Relaxed structures: P3121 Te(10-10) on I-42d ZnSnAs2(101)

3 cells of Te(10-10) on 2 of ZnSnAs2(101), with [0001] along [010]; the film is strained by −1.7% and −2.3% in the plane and +2.8% along its normal. The learned potential PET-MAD placed the film on the substrate, for up to three pairs of terminations. DFT then relaxed up to 6 Å on each side of the interface, with the rest of the substrate held and the rest of the film rigid, and the same atoms of each slab alone.

The interface (As40Sn20Te54Zn20), relaxed in r2SCAN+rVV10:
134
Lattice="5.8506 0 0 0 13.0893 0 0 0 64" pbc="T T F"
As 1.704 2.165 7.033
Zn 0.044 0.653 7.587
Zn 0.465 3.813 8.311
As 1.624 5.968 8.315
As 4.279 12.252 8.398
Sn 2.922 1.294 9.173
Sn 0.326 7.775 9.623
As 1.692 9.927 9.631
As 4.544 3.259 9.878
Sn 2.955 5.232 10.467
Sn 5.843 11.761 10.471
As 1.464 0.705 11.291
As 4.315 7.309 11.331
Zn 2.841 9.264 11.745
Zn 0.029 2.613 11.822
As 1.333 4.598 12.451
As 4.239 11.142 12.458
Zn 2.925 0.01 13.105
Zn 0 6.555 13.105
As 4.388 1.912 13.636
As 1.463 8.457 13.636
Sn 2.925 3.936 14.414
Sn 0 10.481 14.414
As 4.526 5.899 15.068
As 1.6 12.444 15.068
Sn 0 1.318 15.722
Sn 2.925 7.862 15.722
As 1.463 3.342 16.5
As 4.388 9.887 16.5
Zn 0 5.244 17.031
Zn 2.925 11.789 17.031
As 4.25 0.662 17.685
As 1.325 7.207 17.685
Zn 2.925 2.625 18.339
Zn 0 9.17 18.339
As 4.388 4.527 18.87
As 1.463 11.072 18.87
Sn 0 0.007 19.648
Sn 2.925 6.551 19.648
As 1.6 1.97 20.302
As 4.526 8.515 20.302
Sn 0 3.933 20.956
Sn 2.925 10.478 20.956
As 1.463 5.957 21.733
As 4.388 12.502 21.733
Zn 2.925 1.314 22.264
Zn 0 7.859 22.264
As 4.25 3.277 22.919
As 1.325 9.822 22.919
Zn 2.925 5.24 23.573
Zn 0 11.785 23.573
As 1.463 0.597 24.104
As 4.388 7.142 24.104
Sn 0 2.622 24.881
Sn 2.925 9.167 24.881
As 1.6 4.585 25.535
As 4.526 11.13 25.535
Sn 2.925 0.003 26.19
Sn 0 6.548 26.19
As 4.388 2.028 26.967
As 1.463 8.573 26.967
Zn 2.925 3.929 27.498
Zn 0 10.474 27.498
As 4.247 5.899 28.133
As 1.292 12.447 28.135
Zn 2.934 7.856 28.807
Zn 5.799 1.286 28.871
As 1.469 3.18 29.291
As 4.348 9.788 29.31
Sn 0.029 5.211 30.045
Sn 2.861 11.831 30.125
As 1.69 7.091 30.786
As 4.482 0.639 30.921
Sn 0.051 9.078 31.294
Sn 2.997 2.758 31.369
As 4.719 4.509 32.242
As 1.31 11.186 32.175
Zn 3.159 6.345 32.667
As 4.205 8.501 33.185
Te 1.214 2.739 33.629
Te 5.041 12.633 33.643
Zn 3.087 10.615 33.723
Te 0.138 7.938 34.975
Te 2.262 5.382 35.085
Te 3.033 1.246 35.234
Te 4.301 3.758 36.191
Te 2.498 10.667 36.227
Te 5.194 11.552 36.365
Te 4.277 6.807 36.849
Te 1.21 8.451 38.945
Te 1.255 4.015 38.977
Te 1.248 12.824 38.97
Te 3.249 1.412 39.987
Te 3.249 5.775 39.987
Te 3.249 10.138 39.987
Te 5.196 3.999 41.03
Te 5.196 8.363 41.03
Te 5.196 12.726 41.03
Te 1.293 1.814 42.914
Te 1.293 6.177 42.914
Te 1.293 10.54 42.914
Te 3.249 3.594 43.961
Te 3.249 7.957 43.961
Te 3.249 12.32 43.961
Te 5.196 1.818 45.005
Te 5.196 6.181 45.005
Te 5.196 10.544 45.005
Te 1.293 3.995 46.888
Te 1.293 8.358 46.888
Te 1.293 12.721 46.888
Te 3.249 1.412 47.936
Te 3.249 5.775 47.936
Te 3.249 10.138 47.936
Te 5.196 3.999 48.979
Te 5.196 8.363 48.979
Te 5.196 12.726 48.979
Te 1.293 1.814 50.863
Te 1.293 6.177 50.863
Te 1.293 10.54 50.863
Te 3.249 3.594 51.91
Te 3.249 7.957 51.91
Te 3.249 12.32 51.91
Te 5.239 1.836 52.947
Te 5.239 6.199 52.947
Te 5.239 10.562 52.947
Te 1.498 4.035 54.928
Te 1.498 8.398 54.928
Te 1.498 12.761 54.928
Te 3.462 1.435 56.063
Te 3.462 5.798 56.063
Te 3.462 10.161 56.063
Te 5.461 4.084 57.013
Te 5.461 8.447 57.013
Te 5.461 12.81 57.013

The strained slab of P3121 Te(10-10) alone (Te54), relaxed in r2SCAN+rVV10:
54
Lattice="5.8506 0 0 0 13.0893 0 0 0 35.84" pbc="T T F"
Te 1.081 1.82 6.914
Te 1.081 6.183 6.914
Te 1.081 10.546 6.914
Te 3.077 3.548 7.887
Te 3.077 7.911 7.887
Te 3.077 12.274 7.887
Te 5.034 1.769 8.957
Te 5.034 6.132 8.957
Te 5.034 10.495 8.957
Te 1.259 3.923 10.917
Te 1.259 8.286 10.917
Te 1.259 12.649 10.917
Te 3.256 1.312 11.959
Te 3.256 5.675 11.959
Te 3.256 10.038 11.959
Te 5.203 3.9 13.003
Te 5.203 8.263 13.003
Te 5.203 12.626 13.003
Te 1.3 1.714 14.886
Te 1.3 6.077 14.886
Te 1.3 10.44 14.886
Te 3.256 3.494 15.934
Te 3.256 7.857 15.934
Te 3.256 12.22 15.934
Te 5.203 1.718 16.977
Te 5.203 6.081 16.977
Te 5.203 10.444 16.977
Te 1.3 3.895 18.861
Te 1.3 8.258 18.861
Te 1.3 12.621 18.861
Te 3.256 1.312 19.908
Te 3.256 5.675 19.908
Te 3.256 10.038 19.908
Te 5.203 3.9 20.952
Te 5.203 8.263 20.952
Te 5.203 12.626 20.952
Te 1.3 1.714 22.835
Te 1.3 6.077 22.835
Te 1.3 10.44 22.835
Te 3.256 3.494 23.883
Te 3.256 7.857 23.883
Te 3.256 12.22 23.883
Te 5.246 1.736 24.92
Te 5.246 6.099 24.92
Te 5.246 10.462 24.92
Te 1.506 3.935 26.901
Te 1.506 8.298 26.901
Te 1.506 12.662 26.901
Te 3.469 1.335 28.036
Te 3.469 5.698 28.036
Te 3.469 10.061 28.036
Te 5.468 3.984 28.986
Te 5.468 8.348 28.986
Te 5.468 12.711 28.986
